Relaxed structures from a DFT study of RhCl3 adsorbed on Rh(211)

They can include metastable forms and reference structures, such as a clean host or a free molecule. Learned potentials proposed many of the starting structures, and made any amorphous part.

A slab (Cl3Rh73), relaxed in rev-vdW-DF2 with the first 36 atoms held:
76
Lattice="10.4379 0 0 -2.0876 10.227 0 0 0 25" pbc="T T F"
Rh 9.394 0.852 6
Rh 7.307 2.557 6
Rh 5.219 4.261 6
Rh 3.131 5.966 6
Rh 1.044 7.67 6
Rh -1.044 9.375 6
Rh 3.479 0 6.778
Rh 1.392 1.704 6.778
Rh -0.696 3.409 6.778
Rh 7.654 5.114 6.778
Rh 5.567 6.818 6.778
Rh 3.479 8.523 6.778
Rh 5.915 0.852 7.556
Rh 3.827 2.557 7.556
Rh 1.74 4.261 7.556
Rh -0.348 5.966 7.556
Rh 8.002 7.67 7.556
Rh 5.915 9.375 7.556
Rh 0 0 8.334
Rh 8.35 1.704 8.334
Rh 6.263 3.409 8.334
Rh 4.175 5.114 8.334
Rh 2.088 6.818 8.334
Rh 0 8.523 8.334
Rh 2.436 0.852 9.112
Rh 0.348 2.557 9.112
Rh 8.698 4.261 9.112
Rh 6.611 5.966 9.112
Rh 4.523 7.67 9.112
Rh 2.436 9.375 9.112
Rh 6.959 0 9.89
Rh 4.871 1.704 9.89
Rh 2.783 3.409 9.89
Rh 0.696 5.114 9.89
Rh -1.392 6.818 9.89
Rh 6.959 8.523 9.89
Rh 9.391 0.849 10.646
Rh 5.212 4.24 10.647
Rh 3.12 5.952 10.633
Rh 1.025 7.659 10.647
Rh 7.299 2.55 10.651
Rh -1.049 9.366 10.651
Rh 1.375 1.68 11.402
Rh 9.722 3.388 11.402
Rh 7.627 5.098 11.439
Rh 5.555 6.792 11.395
Rh 3.456 8.505 11.395
Rh 1.382 10.197 11.438
Rh 5.901 0.843 12.187
Rh 3.807 2.559 12.205
Rh 1.735 4.255 12.179
Rh -0.341 5.946 12.205
Rh 7.996 7.654 12.187
Rh 5.913 9.373 12.166
Rh 10.436 -0.001 13.038
Rh 8.35 1.703 13.038
Rh 6.255 3.389 13.02
Rh 4.192 5.107 12.974
Rh 2.078 6.833 12.974
Rh -0.018 8.511 13.019
Rh 2.419 0.846 13.7
Rh 0.335 2.541 13.693
Rh 8.695 4.244 13.7
Rh 4.521 7.668 13.659
Rh 6.598 5.942 13.795
Rh 2.415 9.358 13.796
Rh 4.85 1.68 14.425
Rh 9.027 6.792 14.425
Rh 6.948 8.512 14.415
Rh 4.863 10.214 14.415
Rh 2.805 3.392 14.469
Rh 0.675 5.131 14.469
Rh 3.172 6.015 15.188
Cl 5.528 5.869 15.944
Cl 2.553 8.293 15.943
Cl 1.811 4.348 16.455

A slab (Cl3Rh73), relaxed in rev-vdW-DF2 with the first 36 atoms held:
76
Lattice="10.4379 0 0 -2.0876 10.227 0 0 0 25" pbc="T T F"
Rh 9.394 0.852 6
Rh 7.307 2.557 6
Rh 5.219 4.261 6
Rh 3.131 5.966 6
Rh 1.044 7.67 6
Rh -1.044 9.375 6
Rh 3.479 0 6.778
Rh 1.392 1.704 6.778
Rh -0.696 3.409 6.778
Rh 7.654 5.114 6.778
Rh 5.567 6.818 6.778
Rh 3.479 8.523 6.778
Rh 5.915 0.852 7.556
Rh 3.827 2.557 7.556
Rh 1.74 4.261 7.556
Rh -0.348 5.966 7.556
Rh 8.002 7.67 7.556
Rh 5.915 9.375 7.556
Rh 0 0 8.334
Rh 8.35 1.704 8.334
Rh 6.263 3.409 8.334
Rh 4.175 5.114 8.334
Rh 2.088 6.818 8.334
Rh 0 8.523 8.334
Rh 2.436 0.852 9.112
Rh 0.348 2.557 9.112
Rh 8.698 4.261 9.112
Rh 6.611 5.966 9.112
Rh 4.523 7.67 9.112
Rh 2.436 9.375 9.112
Rh 6.959 0 9.89
Rh 4.871 1.704 9.89
Rh 2.783 3.409 9.89
Rh 0.696 5.114 9.89
Rh -1.392 6.818 9.89
Rh 6.959 8.523 9.89
Rh 9.375 0.841 10.647
Rh 5.216 4.258 10.646
Rh 1.037 7.649 10.646
Rh -1.054 9.361 10.632
Rh 7.302 2.548 10.651
Rh 3.124 5.959 10.651
Rh 1.368 1.687 11.395
Rh 9.733 3.38 11.438
Rh 7.638 5.089 11.402
Rh 5.545 6.797 11.402
Rh 3.452 8.507 11.438
Rh 1.379 10.201 11.395
Rh 5.908 0.836 12.188
Rh 3.825 2.554 12.166
Rh 1.726 4.251 12.187
Rh -0.369 5.969 12.205
Rh 7.997 7.664 12.179
Rh 5.921 9.355 12.205
Rh 10.429 0.015 12.974
Rh 8.332 1.693 13.019
Rh 6.262 3.408 13.037
Rh 4.175 5.112 13.039
Rh 2.079 6.798 13.019
Rh 0.017 8.517 12.973
Rh 2.434 0.85 13.66
Rh 8.682 4.255 13.7
Rh 6.598 5.951 13.694
Rh 4.519 7.653 13.7
Rh 0.327 2.54 13.796
Rh 2.422 9.352 13.797
Rh 4.86 1.696 14.415
Rh 2.776 3.397 14.415
Rh 0.674 5.088 14.424
Rh 4.851 10.202 14.426
Rh -1.371 6.801 14.468
Rh 6.938 8.542 14.469
Rh -1.001 9.422 15.188
Cl 0.455 1.469 15.94
Cl 1.349 9.246 15.943
Cl 8.073 7.76 16.455

A slab (Cl3Rh73), relaxed in rev-vdW-DF2 with the first 36 atoms held:
76
Lattice="10.4379 0 0 -2.0876 10.227 0 0 0 25" pbc="T T F"
Rh 9.394 0.852 6
Rh 7.307 2.557 6
Rh 5.219 4.261 6
Rh 3.131 5.966 6
Rh 1.044 7.67 6
Rh -1.044 9.375 6
Rh 3.479 0 6.778
Rh 1.392 1.704 6.778
Rh -0.696 3.409 6.778
Rh 7.654 5.114 6.778
Rh 5.567 6.818 6.778
Rh 3.479 8.523 6.778
Rh 5.915 0.852 7.556
Rh 3.827 2.557 7.556
Rh 1.74 4.261 7.556
Rh -0.348 5.966 7.556
Rh 8.002 7.67 7.556
Rh 5.915 9.375 7.556
Rh 0 0 8.334
Rh 8.35 1.704 8.334
Rh 6.263 3.409 8.334
Rh 4.175 5.114 8.334
Rh 2.088 6.818 8.334
Rh 0 8.523 8.334
Rh 2.436 0.852 9.112
Rh 0.348 2.557 9.112
Rh 8.698 4.261 9.112
Rh 6.611 5.966 9.112
Rh 4.523 7.67 9.112
Rh 2.436 9.375 9.112
Rh 6.959 0 9.89
Rh 4.871 1.704 9.89
Rh 2.783 3.409 9.89
Rh 0.696 5.114 9.89
Rh -1.392 6.818 9.89
Rh 6.959 8.523 9.89
Rh 9.396 0.836 10.638
Rh 7.29 2.545 10.632
Rh 5.202 4.248 10.649
Rh -1.05 9.357 10.649
Rh 3.121 5.958 10.653
Rh 1.038 7.66 10.657
Rh 1.363 1.69 11.447
Rh 9.736 3.392 11.396
Rh 7.639 5.087 11.408
Rh 5.546 6.799 11.404
Rh 3.462 8.502 11.404
Rh 1.38 10.207 11.398
Rh 5.925 0.845 12.199
Rh 3.829 2.556 12.197
Rh 1.737 4.259 12.189
Rh -0.35 5.958 12.194
Rh 7.996 7.674 12.192
Rh 5.914 9.364 12.18
Rh 8.35 1.702 12.906
Rh 6.245 3.429 12.99
Rh 4.166 5.121 13.035
Rh 0.015 8.519 13.044
Rh -2.071 10.204 13.005
Rh 2.077 6.809 13.051
Rh 2.463 0.833 13.702
Rh 8.65 4.272 13.718
Rh 6.594 5.971 13.697
Rh 4.505 7.659 13.704
Rh 2.442 9.376 13.703
Rh 0.326 2.496 13.798
Rh 6.977 0.033 14.449
Rh 2.782 3.373 14.423
Rh 9.009 6.792 14.417
Rh 4.866 1.707 14.479
Rh 0.66 5.09 14.455
Rh 6.988 8.491 14.457
Rh 8.433 2.255 15.354
Cl 0.092 3.307 16.114
Cl 6.231 2.561 16.188
Cl 6.351 9.822 16.317

A slab (Cl3Rh73), relaxed in rev-vdW-DF2 with the first 36 atoms held:
76
Lattice="10.4379 0 0 -2.0876 10.227 0 0 0 25" pbc="T T F"
Rh 9.394 0.852 6
Rh 7.307 2.557 6
Rh 5.219 4.261 6
Rh 3.131 5.966 6
Rh 1.044 7.67 6
Rh -1.044 9.375 6
Rh 3.479 0 6.778
Rh 1.392 1.704 6.778
Rh -0.696 3.409 6.778
Rh 7.654 5.114 6.778
Rh 5.567 6.818 6.778
Rh 3.479 8.523 6.778
Rh 5.915 0.852 7.556
Rh 3.827 2.557 7.556
Rh 1.74 4.261 7.556
Rh -0.348 5.966 7.556
Rh 8.002 7.67 7.556
Rh 5.915 9.375 7.556
Rh 0 0 8.334
Rh 8.35 1.704 8.334
Rh 6.263 3.409 8.334
Rh 4.175 5.114 8.334
Rh 2.088 6.818 8.334
Rh 0 8.523 8.334
Rh 2.436 0.852 9.112
Rh 0.348 2.557 9.112
Rh 8.698 4.261 9.112
Rh 6.611 5.966 9.112
Rh 4.523 7.67 9.112
Rh 2.436 9.375 9.112
Rh 6.959 0 9.89
Rh 4.871 1.704 9.89
Rh 2.783 3.409 9.89
Rh 0.696 5.114 9.89
Rh -1.392 6.818 9.89
Rh 6.959 8.523 9.89
Rh 9.384 0.833 10.649
Rh 7.298 2.538 10.632
Rh 5.203 4.26 10.638
Rh 3.116 5.956 10.649
Rh 1.035 7.662 10.658
Rh -1.049 9.363 10.653
Rh 1.377 1.68 11.404
Rh 9.72 3.389 11.408
Rh 7.639 5.105 11.396
Rh 5.559 6.787 11.447
Rh 3.462 8.507 11.398
Rh 1.375 10.206 11.404
Rh 5.905 0.86 12.199
Rh 3.817 2.554 12.18
Rh 1.744 4.256 12.193
Rh -0.355 5.962 12.194
Rh 8.001 7.667 12.189
Rh 5.913 9.377 12.197
Rh 6.261 3.408 12.906
Rh 8.374 1.692 12.99
Rh 4.149 5.125 13.005
Rh 2.081 6.832 13.044
Rh -2.079 10.22 13.036
Rh -0.007 8.51 13.051
Rh 2.428 0.833 13.704
Rh 0.357 2.542 13.697
Rh 8.719 4.216 13.718
Rh 4.499 7.694 13.702
Rh 2.436 9.382 13.703
Rh 6.555 5.933 13.798
Rh 4.9 1.729 14.45
Rh 0.678 5.072 14.417
Rh 6.924 8.515 14.422
Rh 2.747 3.432 14.457
Rh 9.03 6.778 14.455
Rh 4.874 10.223 14.479
Rh 6.784 3.6 15.355
Cl 7.391 5.866 16.114
Cl 7.523 1.503 16.19
Cl 4.183 3.081 16.315

A slab (Cl3Rh73), relaxed in rev-vdW-DF2 with the first 36 atoms held:
76
Lattice="10.4379 0 0 -2.0876 10.227 0 0 0 25" pbc="T T F"
Rh 9.394 0.852 6
Rh 7.307 2.557 6
Rh 5.219 4.261 6
Rh 3.131 5.966 6
Rh 1.044 7.67 6
Rh -1.044 9.375 6
Rh 3.479 0 6.778
Rh 1.392 1.704 6.778
Rh -0.696 3.409 6.778
Rh 7.654 5.114 6.778
Rh 5.567 6.818 6.778
Rh 3.479 8.523 6.778
Rh 5.915 0.852 7.556
Rh 3.827 2.557 7.556
Rh 1.74 4.261 7.556
Rh -0.348 5.966 7.556
Rh 8.002 7.67 7.556
Rh 5.915 9.375 7.556
Rh 0 0 8.334
Rh 8.35 1.704 8.334
Rh 6.263 3.409 8.334
Rh 4.175 5.114 8.334
Rh 2.088 6.818 8.334
Rh 0 8.523 8.334
Rh 2.436 0.852 9.112
Rh 0.348 2.557 9.112
Rh 8.698 4.261 9.112
Rh 6.611 5.966 9.112
Rh 4.523 7.67 9.112
Rh 2.436 9.375 9.112
Rh 6.959 0 9.89
Rh 4.871 1.704 9.89
Rh 2.783 3.409 9.89
Rh 0.696 5.114 9.89
Rh -1.392 6.818 9.89
Rh 6.959 8.523 9.89
Rh 9.384 0.843 10.642
Rh 3.122 5.954 10.646
Rh -1.062 9.358 10.646
Rh 7.29 2.551 10.655
Rh 5.212 4.254 10.651
Rh 1.027 7.652 10.653
Rh 1.383 1.67 11.424
Rh 9.718 3.391 11.403
Rh 7.637 5.101 11.396
Rh 5.547 6.799 11.402
Rh 3.45 8.511 11.433
Rh 1.381 10.205 11.391
Rh 5.93 0.846 12.207
Rh 3.832 2.544 12.18
Rh 1.736 4.264 12.179
Rh -0.361 5.968 12.193
Rh 7.989 7.666 12.217
Rh 5.925 9.372 12.188
Rh 10.43 0.03 13.039
Rh 8.351 1.704 13.012
Rh 4.182 5.114 13.035
Rh 2.083 6.807 13.018
Rh 0.02 8.514 12.982
Rh 6.262 3.405 13.053
Rh 2.388 0.874 13.723
Rh 0.326 2.572 13.71
Rh 8.689 4.255 13.694
Rh 6.595 5.957 13.697
Rh 4.518 7.637 13.693
Rh 2.461 9.337 13.721
Rh 4.865 1.72 14.435
Rh 2.749 3.414 14.408
Rh 0.674 5.067 14.419
Rh 9.031 6.746 14.481
Rh 6.983 8.527 14.472
Rh 4.86 10.217 14.452
Rh -1.015 9.281 15.2
Cl 1.366 10.159 15.811
Cl 5.921 9.467 16.392
Cl -0.988 7.421 16.695
